Relaxed structures from a DFT study of these cases:
- Al on In's site near the interface of amorphous Al2O3 on amorphous In3GaZn2O8
- Al on In's site with added H near the interface of amorphous Al2O3 on amorphous In3GaZn2O8

They can include metastable forms and reference structures, such as a clean host or a free molecule. Learned potentials proposed many of the starting structures, and made any amorphous part.

A periodic cell (Al53Ga10HIn29O158Zn20, charge +3), relaxed in r2SCAN:
271
Lattice="11 0 0 0 11 0 0 0 26.1985" pbc="T T T"
O 0.372 10.116 0.203
In 8.307 3.466 0.337
O 7.535 9.42 0.285
In 2.531 3.745 0.574
Zn 6.853 0.185 0.721
Zn 3.561 0.379 0.746
O 5.606 7.097 0.662
O 9.289 5.132 1.025
Ga 5.745 5.206 1.067
In 3.526 7.435 1.092
In 9.429 9.142 1.055
O 5.997 3.149 1.202
O 1.376 7.773 1.206
O 3.861 5.19 1.428
In 0.106 6.097 1.386
Zn 10.952 2.57 1.578
O 3.297 9.713 1.724
O 3.327 2.079 1.914
O 9.097 2.274 1.86
Zn 1.36 9.737 1.924
O 1.052 4.015 2.293
O 5.88 0.124 2.42
O 9.412 7.52 2.428
O 0.836 0.903 2.498
O 8.931 10.541 2.559
Zn 8.471 5.697 2.675
In 5.336 2.097 2.838
O 6.54 5.584 2.808
O 3.958 7.267 3.183
Ga 10.392 0.198 3.444
Ga 2.3 1.623 3.399
Zn 4.074 5.17 3.393
O 0.261 9.514 3.62
In 4.249 9.491 3.562
Zn 8.763 2.661 3.684
O 0.541 6.556 3.661
In 7.328 10.565 3.933
O 9.376 4.46 4.064
Ga 10.172 7.795 4.113
O 3.457 0.401 4.245
O 4.705 3.53 4.233
Zn 2.304 7.137 4.237
O 6.118 8.927 4.155
O 7.086 1.744 4.299
In 0.615 4.48 4.296
In 6.407 6.909 4.531
O 10.065 1.436 4.747
O 1.731 2.598 4.875
O 2.674 5.319 4.858
O 8.527 7.173 5.046
O 2.957 8.717 5.221
Zn 1.196 9.536 5.33
In 6.198 3.043 5.696
O 6.83 5.062 5.742
O 8.488 10.182 5.671
O 10.807 8.235 5.901
In 8.953 5.118 6.042
Zn 3.514 0.574 6.139
In 3.091 3.856 6.186
O 0.099 4.854 6.309
Zn 0.872 1.683 6.417
O 5.416 7.197 6.444
In 8.967 1.016 6.523
O 4.455 2.243 6.61
O 8.012 2.901 6.823
O 1.498 10.745 6.804
In 8.867 8.467 6.888
Zn 0.381 6.621 7.029
In 3.807 8.239 7.117
O 5.661 10.441 7.095
Zn 5.88 5.589 7.386
O 4.219 10.4 7.521
O 9.423 6.494 7.645
H 6.453 8.117 7.623
O 10.501 1.639 7.743
O 2.023 2.801 7.678
O 1.758 7.817 7.824
O 4.211 4.686 8.028
O 7.211 8.303 8.218
Ga 0.974 9.562 8.158
O 8.165 0.178 8.34
Al 6.451 0.087 8.562
In 3.935 2.567 8.715
O 10.211 9.236 8.742
O 5.977 1.76 8.911
In 7.753 2.982 8.917
O 6.847 4.932 8.968
In 0.379 3.05 9.094
O 4.262 8.126 9.218
Zn 8.702 5.725 9.261
O 9.508 3.955 9.614
Zn 2.312 7.522 9.786
O 1.75 9.735 9.827
In 9.404 0.122 9.992
O 3.259 1.062 9.957
In 3.896 10.093 9.985
In 4.84 5.233 10.074
O 6.039 10.271 10.069
O 1.915 3.746 10.337
In 6.69 8.267 10.309
Ga 10.251 8.131 10.351
O 10.844 1.464 10.488
O 8.61 7.245 10.491
O 0.587 6.936 10.562
Zn 1.488 0.509 10.693
O 7.994 1.729 10.726
O 4.648 3.264 10.697
Zn 6.029 1.843 11.036
O 3.246 6.33 11.035
O 6.046 6.462 11.24
O 9.893 9.602 11.473
Ga 3.016 2.799 11.608
In 1.46 5.34 11.825
In 9.32 2.854 11.873
O 3.731 9.535 12.048
Zn 8.038 6.272 12.176
O 2.132 1.329 12.332
O 10.895 4.003 12.364
In 4.513 7.45 12.352
O 7.959 4.422 12.515
O 6.287 8.704 12.492
O 5.306 1.288 12.698
O 2.946 4.148 12.838
Zn 5.439 10.407 12.88
O 10.035 1.384 13.315
Ga 9.92 9.029 13.269
O 8.684 7.623 13.422
Ga 0.858 1.441 13.632
O 0.603 8.383 13.689
In 2.433 9.451 13.676
O 0.902 5.692 13.953
O 3.409 7.526 14.012
Al 10.973 4.236 14.102
Ga 5.877 2.093 14.239
O 5.69 3.928 14.204
Al 7.554 4.205 14.241
O 7.699 2.399 14.445
Zn 3.844 4.494 14.411
In 7.139 8.501 14.554
O 1.312 10.949 14.587
O 0.936 2.906 14.727
O 6.28 10.403 14.67
O 9.385 9.932 14.803
O 9.425 4.529 14.892
Al 0.727 7.093 14.922
In 9.132 1.081 15.237
O 7.28 5.721 15.289
O 3.049 9.378 15.719
O 10.178 7.25 15.813
O 5.22 1.567 15.921
O 4.046 5.776 15.921
Al 8.971 5.938 15.913
Al 3.633 7.633 15.878
O 5.621 7.686 15.904
O 1.9 6.878 16.191
Al 6.109 0.049 16.29
O 2.999 3.535 16.274
Al 9.749 8.955 16.296
Al 1.814 10.521 16.297
Al 5.782 5.851 16.367
Al 1.209 2.652 16.499
O 8.06 8.488 16.6
O 10.374 2.072 16.682
Al 2.353 5.197 16.704
O 7.79 0.394 16.783
O 2.037 1.151 16.882
O 0.264 9.713 16.938
Al 4.523 2.872 16.962
O 0.624 4.313 17.055
O 5.745 4.17 17.188
O 5.471 9.84 17.395
Al 9.765 3.552 17.464
O 8.868 5.119 17.469
Al 6.529 8.28 17.48
O 8.028 2.856 17.864
O 6.62 6.412 17.942
O 3.836 7.755 17.854
Al 7.259 4.438 18.109
O 2.567 10.253 18.207
Al 7.891 1.197 18.361
O 4.184 2.029 18.449
Al 4.07 9.406 18.362
O 2.528 5.308 18.453
Al 2.515 1.132 18.717
Al 0.804 9.611 18.683
O 1.4 2.573 18.826
Al 2.697 6.966 18.952
Al 1.099 4.374 19.108
O 6.446 0.586 19.195
O 10.164 3.489 19.248
O 1.308 7.993 19.17
O 6.811 8.555 19.242
O 10.134 9.086 19.3
O 9.308 0.868 19.38
O 0.013 5.738 19.503
O 0.773 0.202 19.576
Al 10.865 1.844 19.57
Al 7.2 6.823 19.678
O 7.487 4.747 19.866
Al 10.648 7.436 19.939
Al 5.04 1.54 19.952
Al 9.409 5.044 20.039
O 8.902 6.815 20.065
O 4.514 9.371 20.153
Al 6.366 9.992 20.312
Al 9.457 10.344 20.291
O 3.338 0.874 20.399
O 3.424 6.793 20.541
O 5.875 2.852 20.932
O 1.837 4.309 20.898
O 5.916 6.406 20.858
O 7.953 10.201 21.109
O 0.418 1.899 21.305
Al 6.096 4.66 21.295
Al 4.809 7.776 21.286
O 5.538 0.37 21.428
Al 0.928 0.184 21.472
Al 3.766 10.483 21.503
Al 2.943 5.499 21.627
O 2.057 9.827 21.578
O 9.756 4.673 21.748
O 0.143 7.418 21.655
O 10.392 10.397 21.769
O 6.152 8.772 21.981
Al 1.385 3.086 22.089
Al 6.416 1.722 22.25
O 4.357 4.582 22.203
Al 1.699 8.146 22.405
Al 0.16 5.75 22.561
O 3.628 8.27 22.593
O 8.114 2.135 22.691
Al 7.568 9.485 22.671
O 7.143 4.775 22.815
O 1.929 6.314 22.806
Al 8.698 3.863 22.909
O 2.779 2.385 22.979
O 0.694 4.053 23.324
O 3.931 10.883 23.34
O 0.973 0.415 23.484
Al 4.128 3.401 23.508
O 9 8.841 23.506
Al 10.468 9.982 23.464
O 5.574 2.372 23.688
O 7.031 10.949 23.666
Al 2.614 0.871 23.9
O 0.754 8.79 23.89
O 10.169 5.927 24.026
O 5.025 6.392 24.134
Al 8.334 1.195 24.225
Al 6.563 5.685 24.244
Al 4.13 7.844 24.209
Al 5.364 10.718 24.361
Al 9.314 7.348 24.481
O 9.777 0.268 24.604
O 9.249 3.518 24.57
O 5.367 9.025 24.85
Al 10.936 4.147 24.893
O 7.601 7.022 24.861
O 4.006 3.392 25.295
Al 0.455 0.728 25.363
O 2.82 8.021 25.368
O 2.283 0.813 25.595
Al 5.672 2.588 25.598
O 6.566 4.521 25.593
Al 1.04 8.427 25.64
O 7.439 1.733 25.664
O 5.154 0.733 25.823
O 0.287 2.471 25.846
Al 6.555 8.126 25.823
O 10.282 7.787 25.895
O 1.048 5.035 25.987

A periodic cell (Al53Ga10HIn29O158Zn20, charge +3), relaxed in r2SCAN:
271
Lattice="11 0 0 0 11 0 0 0 26.1985" pbc="T T T"
O 0.365 10.116 0.203
In 8.3 3.46 0.342
O 7.525 9.419 0.283
In 2.521 3.739 0.572
Zn 6.846 0.184 0.727
O 5.599 7.091 0.663
Zn 3.556 0.38 0.751
O 9.288 5.126 1.016
Ga 5.735 5.197 1.068
In 3.518 7.431 1.089
In 9.42 9.143 1.051
O 5.985 3.142 1.208
O 1.369 7.772 1.205
O 3.851 5.183 1.427
In 0.103 6.092 1.387
Zn 10.943 2.574 1.581
O 3.286 9.713 1.723
O 3.318 2.08 1.921
O 9.091 2.271 1.868
Zn 1.35 9.735 1.925
O 1.045 4.017 2.291
O 5.868 0.127 2.421
O 9.394 7.519 2.419
O 0.825 0.905 2.5
O 8.911 10.542 2.556
Zn 8.468 5.692 2.667
O 6.539 5.569 2.799
In 5.321 2.1 2.853
O 3.947 7.261 3.175
Ga 10.373 0.205 3.436
Ga 2.291 1.616 3.404
Zn 4.04 5.166 3.394
O 0.237 9.517 3.61
In 4.233 9.487 3.562
Zn 8.745 2.658 3.693
O 0.52 6.554 3.655
In 7.311 10.563 3.932
O 9.373 4.455 4.053
Ga 10.152 7.796 4.103
O 3.464 0.408 4.247
Zn 2.288 7.133 4.227
O 6.099 8.93 4.176
O 7.066 1.746 4.305
O 4.691 3.541 4.257
In 0.604 4.473 4.296
In 6.374 6.892 4.503
O 10.048 1.425 4.756
O 2.634 5.307 4.848
O 1.719 2.591 4.879
O 8.504 7.171 5.034
O 2.914 8.726 5.194
Zn 1.163 9.546 5.324
In 6.193 3.044 5.718
O 8.462 10.17 5.678
O 6.852 5.048 5.755
O 10.784 8.238 5.891
In 8.949 5.132 6.027
Zn 3.502 0.549 6.149
In 3.111 3.849 6.168
O 0.073 4.852 6.309
O 5.232 7.053 6.292
Zn 0.863 1.684 6.425
In 8.958 0.995 6.536
O 4.45 2.214 6.622
O 8.005 2.867 6.839
O 1.517 10.746 6.801
In 8.841 8.452 6.878
Zn 0.366 6.622 7.016
In 3.77 8.191 7.079
O 5.702 10.355 7.174
Zn 5.908 5.654 7.39
O 4.239 10.344 7.495
O 9.416 6.507 7.643
O 2.008 2.821 7.668
O 10.502 1.587 7.772
O 1.731 7.813 7.812
H 6.441 8.634 7.75
O 4.232 4.67 8.024
O 7.177 8.202 8.217
Ga 0.975 9.565 8.154
O 8.151 0.138 8.348
Al 6.444 0.129 8.613
In 3.917 2.583 8.722
O 10.213 9.243 8.74
O 5.973 1.79 8.927
In 7.753 3.008 8.921
O 6.858 4.956 8.964
In 0.383 3.052 9.092
O 4.228 8.098 9.178
Zn 8.72 5.729 9.26
O 9.522 3.962 9.606
Zn 2.312 7.503 9.769
O 1.736 9.733 9.829
O 3.27 1.035 9.918
In 9.438 0.131 9.958
In 3.887 10.06 9.961
In 4.847 5.249 10.055
O 6.028 10.254 10.08
O 1.923 3.748 10.338
Ga 10.268 8.144 10.35
In 6.738 8.274 10.343
O 10.858 1.476 10.504
O 8.633 7.242 10.497
O 0.592 6.935 10.558
Zn 1.512 0.523 10.684
O 7.999 1.738 10.713
O 4.643 3.28 10.71
O 3.251 6.327 11.035
Zn 6.038 1.888 11.057
O 6.054 6.468 11.238
O 9.892 9.609 11.469
Ga 3.02 2.828 11.627
In 1.458 5.351 11.828
In 9.331 2.842 11.876
O 3.735 9.528 12.038
Zn 8.059 6.262 12.183
O 2.15 1.343 12.328
In 4.519 7.446 12.35
O 10.899 4.002 12.362
O 7.963 4.413 12.512
O 6.294 8.707 12.499
O 5.312 1.293 12.701
O 2.938 4.169 12.856
Zn 5.439 10.411 12.869
O 10.045 1.382 13.32
Ga 9.923 9.035 13.264
O 8.687 7.627 13.42
Ga 0.871 1.444 13.628
O 0.605 8.388 13.691
In 2.441 9.446 13.672
O 0.889 5.7 13.948
O 3.417 7.524 14.011
Al 10.974 4.236 14.101
Ga 5.881 2.089 14.247
O 5.694 3.925 14.204
Al 7.557 4.202 14.241
O 7.704 2.396 14.446
Zn 3.853 4.501 14.42
In 7.142 8.507 14.556
O 1.325 10.952 14.58
O 0.94 2.908 14.727
O 6.276 10.408 14.669
O 9.385 9.932 14.802
O 9.425 4.527 14.889
Al 0.724 7.097 14.923
In 9.137 1.08 15.24
O 7.282 5.72 15.287
O 3.051 9.376 15.717
O 10.176 7.251 15.815
O 5.221 1.568 15.927
O 4.049 5.778 15.928
Al 8.972 5.936 15.913
Al 3.636 7.632 15.879
O 5.624 7.687 15.905
O 1.901 6.876 16.187
Al 6.109 0.048 16.292
O 3 3.536 16.276
Al 9.749 8.956 16.297
Al 1.818 10.521 16.294
Al 5.786 5.852 16.369
Al 1.21 2.652 16.5
O 8.06 8.493 16.601
O 10.376 2.072 16.683
Al 2.352 5.197 16.706
O 7.79 0.393 16.784
O 2.038 1.151 16.881
O 0.265 9.715 16.934
Al 4.523 2.873 16.966
O 0.624 4.314 17.054
O 5.747 4.17 17.189
O 5.471 9.839 17.396
Al 9.766 3.551 17.466
O 8.869 5.117 17.468
Al 6.53 8.281 17.482
O 8.029 2.854 17.864
O 6.623 6.413 17.942
O 3.835 7.755 17.855
Al 7.261 4.435 18.11
O 2.567 10.252 18.205
Al 7.889 1.196 18.363
Al 4.07 9.405 18.363
O 4.183 2.03 18.451
O 2.526 5.308 18.455
Al 2.513 1.131 18.718
Al 0.804 9.611 18.681
O 1.398 2.572 18.825
Al 2.696 6.966 18.953
Al 1.097 4.373 19.111
O 6.444 0.585 19.196
O 10.164 3.488 19.249
O 1.306 7.993 19.169
O 6.81 8.555 19.243
O 10.133 9.086 19.297
O 9.308 0.866 19.381
O 0.011 5.738 19.502
O 0.773 0.201 19.575
Al 10.864 1.843 19.57
Al 7.198 6.823 19.68
O 7.486 4.746 19.867
Al 10.647 7.436 19.939
Al 5.038 1.538 19.954
Al 9.408 5.043 20.041
O 8.901 6.815 20.066
O 4.512 9.369 20.154
Al 6.363 9.991 20.314
Al 9.455 10.342 20.291
O 3.336 0.872 20.399
O 3.421 6.791 20.543
O 5.873 2.851 20.934
O 1.833 4.308 20.9
O 5.913 6.405 20.858
O 7.951 10.201 21.11
O 0.416 1.897 21.305
Al 6.092 4.659 21.297
Al 4.806 7.775 21.288
O 5.535 0.369 21.429
Al 0.926 0.182 21.473
Al 3.764 10.482 21.505
Al 2.94 5.497 21.629
O 2.055 9.825 21.578
O 9.752 4.671 21.749
O 0.141 7.416 21.654
O 10.39 10.394 21.769
O 6.149 8.771 21.981
Al 1.381 3.085 22.092
O 4.354 4.58 22.204
Al 6.412 1.721 22.253
Al 1.696 8.145 22.407
Al 0.156 5.748 22.563
O 3.625 8.267 22.594
O 8.11 2.133 22.692
Al 7.563 9.485 22.672
O 7.14 4.773 22.817
O 1.926 6.312 22.808
Al 8.694 3.862 22.91
O 2.775 2.384 22.98
O 0.688 4.051 23.326
O 3.927 10.882 23.341
O 0.97 0.414 23.485
Al 4.124 3.399 23.51
O 8.996 8.839 23.507
Al 10.464 9.98 23.464
O 5.57 2.371 23.69
O 7.026 10.949 23.666
Al 2.611 0.87 23.903
O 0.75 8.789 23.89
O 10.162 5.925 24.026
O 5.019 6.386 24.135
Al 8.329 1.196 24.227
Al 6.558 5.68 24.248
Al 4.124 7.84 24.21
Al 5.359 10.715 24.364
Al 9.307 7.346 24.482
O 9.773 0.268 24.603
O 9.242 3.514 24.572
O 5.361 9.021 24.85
Al 10.928 4.147 24.895
O 7.595 7.019 24.863
O 4 3.388 25.296
Al 0.45 0.728 25.365
O 2.814 8.018 25.367
O 2.278 0.815 25.598
Al 5.665 2.583 25.602
O 6.559 4.514 25.597
Al 1.033 8.426 25.64
O 7.433 1.73 25.668
O 5.147 0.73 25.823
O 0.281 2.471 25.849
Al 6.548 8.122 25.825
O 10.275 7.788 25.893
O 1.044 5.035 25.985

A periodic cell (Al53Ga10HIn29O158Zn20, charge +1), relaxed in r2SCAN:
271
Lattice="11 0 0 0 11 0 0 0 26.1985" pbc="T T T"
O 0.351 10.074 0.227
O 7.557 9.454 0.282
In 8.261 3.482 0.438
In 2.562 3.728 0.657
O 5.561 7.154 0.665
Zn 6.917 0.222 0.762
Zn 3.596 0.336 0.776
O 9.236 5.154 1.046
Ga 5.747 5.259 1.071
In 3.481 7.439 1.125
In 9.425 9.122 1.097
O 5.999 3.166 1.182
O 1.335 7.736 1.175
O 3.869 5.197 1.446
In 0.095 6.038 1.388
Zn 0.045 2.38 1.655
O 9.174 2.227 1.806
O 3.284 9.676 1.762
O 3.302 2.013 1.942
Zn 1.347 9.732 1.971
O 1.05 3.946 2.267
O 5.898 0.075 2.425
O 9.476 7.48 2.409
O 8.927 10.51 2.628
O 0.86 0.783 2.659
In 5.365 2.07 2.811
O 6.546 5.612 2.787
Zn 8.483 5.702 2.752
O 3.976 7.245 3.196
Zn 4.138 5.116 3.436
Ga 2.367 1.543 3.519
Ga 10.36 0.062 3.64
Zn 8.886 2.64 3.645
O 0.619 6.491 3.613
In 4.293 9.444 3.583
O 0.293 9.41 3.663
O 7.172 1.864 4.071
O 9.445 4.442 4.056
Ga 10.249 7.712 4.098
In 7.293 10.643 4.096
O 4.745 3.46 4.205
O 3.64 0.397 4.291
In 0.647 4.43 4.286
Zn 2.37 7.096 4.335
O 6.146 8.93 4.287
In 6.4 6.864 4.573
O 10.057 1.417 4.841
O 2.687 5.252 4.833
O 1.692 2.544 4.918
O 8.562 7.057 4.978
O 3.023 8.709 5.267
Zn 1.243 9.451 5.386
O 8.814 10.055 5.523
In 6.252 2.873 5.704
O 6.829 4.97 5.731
O 10.898 8.052 5.886
Zn 4.317 0.526 6.081
In 8.963 4.969 6.073
O 6.439 0.603 6.306
In 2.944 3.854 6.26
O 0.162 4.788 6.323
O 5.225 6.993 6.322
In 8.815 0.916 6.55
Zn 0.821 1.529 6.508
O 4.385 2.401 6.65
O 8.139 2.964 6.833
In 8.918 8.319 6.765
O 1.351 10.653 6.838
Zn 0.449 6.536 7.073
In 3.99 8.343 7.177
Zn 5.786 5.482 7.332
O 9.417 6.406 7.624
O 1.892 2.746 7.722
O 4.523 10.398 7.668
O 10.362 1.44 7.904
O 1.84 7.782 7.859
Al 6.197 0.158 8.136
O 4.095 4.722 8.114
O 7.281 8.561 8.126
Ga 0.973 9.488 8.183
O 8.004 0.001 8.32
H 7.628 9.486 8.284
In 3.859 2.606 8.737
O 10.212 9.187 8.739
O 5.927 1.809 8.819
In 7.7 3.007 8.903
O 6.805 4.954 8.948
In 0.32 2.993 9.138
Zn 8.669 5.726 9.264
O 4.386 8.101 9.303
O 9.48 3.956 9.638
In 9.434 0.168 9.8
Zn 2.293 7.507 9.796
O 1.786 9.704 9.839
In 3.909 10.147 9.893
O 3.215 1.111 10.014
O 6.013 10.406 9.95
In 4.832 5.22 10.102
In 6.573 8.326 10.178
O 1.893 3.714 10.349
Ga 10.193 8.126 10.35
O 8.529 7.272 10.449
O 10.839 1.442 10.576
O 7.996 1.724 10.648
O 0.534 6.919 10.563
Zn 1.469 0.451 10.74
O 4.664 3.241 10.706
Zn 6.003 1.582 10.867
O 3.208 6.332 11.05
O 6.024 6.494 11.235
O 9.905 9.621 11.447
Ga 3.037 2.75 11.59
In 9.277 2.849 11.843
In 1.434 5.304 11.796
O 3.703 9.581 12.022
Zn 7.947 6.319 12.123
In 4.48 7.511 12.297
O 2.135 1.3 12.369
O 10.863 3.985 12.367
O 7.974 4.465 12.53
O 6.268 8.74 12.453
O 5.322 1.297 12.648
O 2.92 4.111 12.83
Zn 5.411 10.423 12.856
Ga 9.905 9.046 13.223
O 10.011 1.418 13.333
O 8.669 7.632 13.409
Ga 0.834 1.462 13.623
O 0.592 8.41 13.69
In 2.417 9.492 13.655
O 0.881 5.696 13.938
O 3.411 7.567 13.993
Al 10.951 4.241 14.093
Ga 5.867 2.118 14.182
O 5.682 3.955 14.203
Al 7.549 4.226 14.236
O 7.682 2.421 14.444
Zn 3.838 4.531 14.364
In 7.126 8.528 14.512
O 1.279 10.97 14.597
O 0.93 2.924 14.725
O 6.262 10.419 14.658
O 9.373 9.943 14.778
O 9.425 4.526 14.938
Al 0.722 7.106 14.895
In 9.121 1.096 15.224
O 7.279 5.735 15.295
O 3.038 9.404 15.714
O 10.18 7.264 15.804
Al 3.624 7.657 15.849
O 5.213 1.594 15.887
O 4.039 5.795 15.897
Al 8.965 5.965 15.915
O 5.615 7.707 15.892
O 1.895 6.894 16.169
Al 6.098 0.076 16.269
O 2.993 3.553 16.276
Al 9.746 8.972 16.263
Al 1.8 10.544 16.287
Al 5.772 5.873 16.351
Al 1.212 2.67 16.484
O 8.06 8.502 16.583
O 10.375 2.082 16.677
Al 2.354 5.217 16.69
O 7.781 0.415 16.768
O 2.04 1.172 16.881
Al 4.524 2.891 16.941
O 0.253 9.735 16.933
O 0.625 4.33 17.046
O 5.736 4.195 17.18
Al 9.767 3.581 17.422
O 5.465 9.865 17.382
O 8.869 5.156 17.484
Al 6.528 8.303 17.46
O 8.025 2.888 17.835
O 3.827 7.773 17.848
O 6.608 6.436 17.931
Al 7.25 4.466 18.096
O 2.564 10.28 18.209
Al 7.891 1.229 18.339
Al 4.063 9.425 18.346
O 4.201 2.057 18.442
O 2.526 5.331 18.444
Al 2.529 1.164 18.71
Al 0.8 9.638 18.676
O 1.411 2.596 18.83
Al 2.691 6.987 18.953
Al 1.09 4.396 19.091
O 6.447 0.622 19.169
O 10.172 3.511 19.205
O 1.306 8.022 19.163
O 6.8 8.578 19.226
O 10.129 9.112 19.291
O 9.307 0.898 19.361
O 0.012 5.773 19.458
O 0.762 0.222 19.576
Al 10.867 1.87 19.557
Al 7.186 6.844 19.67
O 7.475 4.777 19.852
Al 10.639 7.461 19.921
Al 5.06 1.585 19.963
Al 9.407 5.063 19.98
O 8.895 6.836 20.04
O 4.504 9.396 20.141
Al 6.357 10.027 20.286
Al 9.456 10.377 20.275
O 3.337 0.92 20.394
O 3.4 6.814 20.555
O 1.815 4.34 20.912
O 5.906 6.432 20.86
O 5.891 2.878 20.966
O 7.945 10.236 21.078
O 0.415 1.921 21.296
Al 6.112 4.681 21.319
Al 4.796 7.803 21.297
O 5.546 0.408 21.395
Al 0.926 0.206 21.479
Al 3.776 10.53 21.481
O 0.13 7.45 21.637
O 2.066 9.852 21.568
O 9.807 4.659 21.655
Al 2.918 5.527 21.654
O 10.383 10.421 21.758
O 6.133 8.821 21.975
Al 1.355 3.116 22.098
O 4.341 4.611 22.221
Al 6.476 1.723 22.299
Al 1.681 8.171 22.404
Al 0.088 5.772 22.545
O 3.602 8.267 22.605
O 8.144 2.295 22.697
Al 7.531 9.585 22.662
O 7.157 4.868 22.838
O 1.861 6.318 22.826
O 2.75 2.429 23.011
Al 8.789 4.087 22.99
O 0.616 4.05 23.35
O 3.96 10.923 23.306
Al 10.415 9.994 23.448
O 0.992 0.436 23.456
Al 4.121 3.427 23.526
O 8.943 8.895 23.492
O 7.016 0.089 23.591
O 5.569 2.411 23.699
O 9.81 5.892 23.805
Al 2.632 0.876 23.89
O 0.722 8.818 23.88
O 4.973 6.42 24.144
Al 4.116 7.895 24.23
Al 8.498 1.473 24.258
Al 6.524 5.746 24.262
Al 9.217 7.378 24.446
Al 5.388 10.79 24.354
O 9.802 0.309 24.588
O 9.308 3.358 24.619
O 5.364 9.088 24.839
O 7.527 7.094 24.88
Al 0.038 3.848 24.978
O 3.988 3.389 25.316
Al 0.507 0.611 25.362
O 2.797 8.048 25.373
O 2.329 0.643 25.572
Al 5.672 2.597 25.604
O 6.568 4.577 25.6
Al 1.006 8.413 25.638
O 7.447 1.771 25.674
O 5.169 0.759 25.837
O 10.247 7.766 25.826
O 0.408 2.325 25.892
Al 6.523 8.197 25.854
O 1.007 4.946 25.975
